Relaxed crystal structures

ZnTc2O8 (P-3), relaxed in vdW-DF3-opt2:
{"group": "P-3", "cell": {"a": 5.368, "c": 6.898}, "sites": [["Zn", "1a", 0, 0, 0], ["Tc", "2d", "1/3", "2/3", 0.2583], ["O", "2d", "1/3", "2/3", 0.5041], ["O", "6g", 0.2771, 0.3378, 0.1742]]}

HgTc2O8 (P-3), relaxed in vdW-DF3-opt2:
{"group": "P-3", "cell": {"a": 5.51, "c": 7.323}, "sites": [["Hg", "1a", 0, 0, 0], ["Tc", "2d", "1/3", "2/3", 0.267], ["O", "2d", "1/3", "2/3", 0.4983], ["O", "6g", 0.3122, 0.3592, 0.1875]]}

PdTc2O8 (P-4), relaxed in vdW-DF3-opt2:
{"group": "P-4", "cell": {"a": 6.518, "c": 4.311}, "sites": [["Pd", "1a", 0, 0, 0], ["Tc", "2g", 0, 0.5, 0.7657], ["O", "4h", 0.2923, 0.0815, -0.0035], ["O", "4h", 0.5783, 0.1962, 0.4615]]}

PdRe2O8 (P-4), relaxed in vdW-DF3-opt2:
{"group": "P-4", "cell": {"a": 6.563, "c": 4.325}, "sites": [["Pd", "1a", 0, 0, 0], ["Re", "2g", 0, 0.5, 0.7649], ["O", "4h", 0.2916, 0.0822, -0.0007], ["O", "4h", 0.5776, 0.1961, 0.4671]]}

PdRe2O8 (C2/c), relaxed in vdW-DF3-opt2:
{"group": "C2/c", "cell": {"a": 5.368, "b": 8.393, "c": 15.767, "beta": 102.23}, "sites": [["Pd", "4e", 0, 0.9897, 0.25], ["Re", "8f", 0.9901, 0.2988, 0.3886], ["O", "8f", 0.1497, 0.1582, 0.333], ["O", "8f", 0.1673, 0.8242, 0.334], ["O", "8f", 0.1477, 0.4771, 0.3897], ["O", "8f", 0.9946, 0.2392, 0.493]]}

PdRe2O8 (Fddd), relaxed in vdW-DF3-opt2:
{"group": "Fddd", "origin": 1, "cell": {"a": 11.305, "b": 6.367, "c": 19.408}, "sites": [["Pd", "8a", 0, 0, 0], ["Re", "16g", 0, 0, 0.6924], ["O", "32h", 0.1253, 0.78, 0.0023], ["O", "32h", 0.2663, 0.9708, 0.1077]]}

PdRe2O8 (C2), relaxed in vdW-DF3-opt2:
{"group": "C2", "cell": {"a": 9.265, "b": 4.381, "c": 8.814, "beta": 106.4}, "sites": [["Pd", "2a", 0, 0, 0], ["Re", "4c", 0.8275, 0.262, 0.2702], ["O", "4c", 0.8473, 0.0061, 0.1191], ["O", "4c", 0.1632, -0.0045, 0.2029], ["O", "4c", 0.9812, 0.4956, 0.3265], ["O", "4c", 0.818, 0.0521, 0.4306]]}

PdRe2O8 (C2221), relaxed in vdW-DF3-opt2:
{"group": "C222_1", "cell": {"a": 5.334, "b": 8.468, "c": 14.943}, "sites": [["Pd", "4b", 0, 0.9908, 0.25], ["Re", "8c", 0.9124, 0.2999, 0.3932], ["O", "8c", 0.1016, 0.1566, 0.3359], ["O", "8c", 0.1277, 0.8265, 0.3341], ["O", "8c", 0.0693, 0.477, 0.3925], ["O", "8c", 0.8308, 0.2469, 0.5006]]}

PdRe2O8 (Aea2), relaxed in vdW-DF3-opt2:
{"group": "Aea2", "cell": {"a": 15.021, "b": 5.348, "c": 8.468}, "sites": [["Pd", "4a", 0, 0, 0], ["Re", "8b", 0.1423, 0.912, 0.309], ["O", "8b", 0.0856, 0.1008, 0.1655], ["O", "8b", 0.0839, 0.1273, 0.836], ["O", "8b", 0.142, 0.0719, 0.4849], ["O", "8b", 0.2492, 0.8327, 0.256]]}

PdRe2O8 (C2221), relaxed in rev-vdW-DF2:
{"group": "C222_1", "cell": {"a": 5.4, "b": 8.48, "c": 15.195}, "sites": [["Pd", "4b", 0, 0.9924, 0.25], ["Re", "8c", 0.9051, 0.3009, 0.3907], ["O", "8c", 0.0954, 0.1588, 0.3351], ["O", "8c", 0.1211, 0.8277, 0.3338], ["O", "8c", 0.0623, 0.477, 0.391], ["O", "8c", 0.8329, 0.2459, 0.4965]]}

SnTc2O8 (P-3), relaxed in vdW-DF3-opt2:
{"group": "P-3", "cell": {"a": 5.664, "c": 7.344}, "sites": [["Sn", "1a", 0, 0, 0], ["Tc", "2d", "1/3", "2/3", 0.2727], ["O", "2d", "1/3", "2/3", 0.5033], ["O", "6g", 0.0584, 0.3658, 0.1903]]}
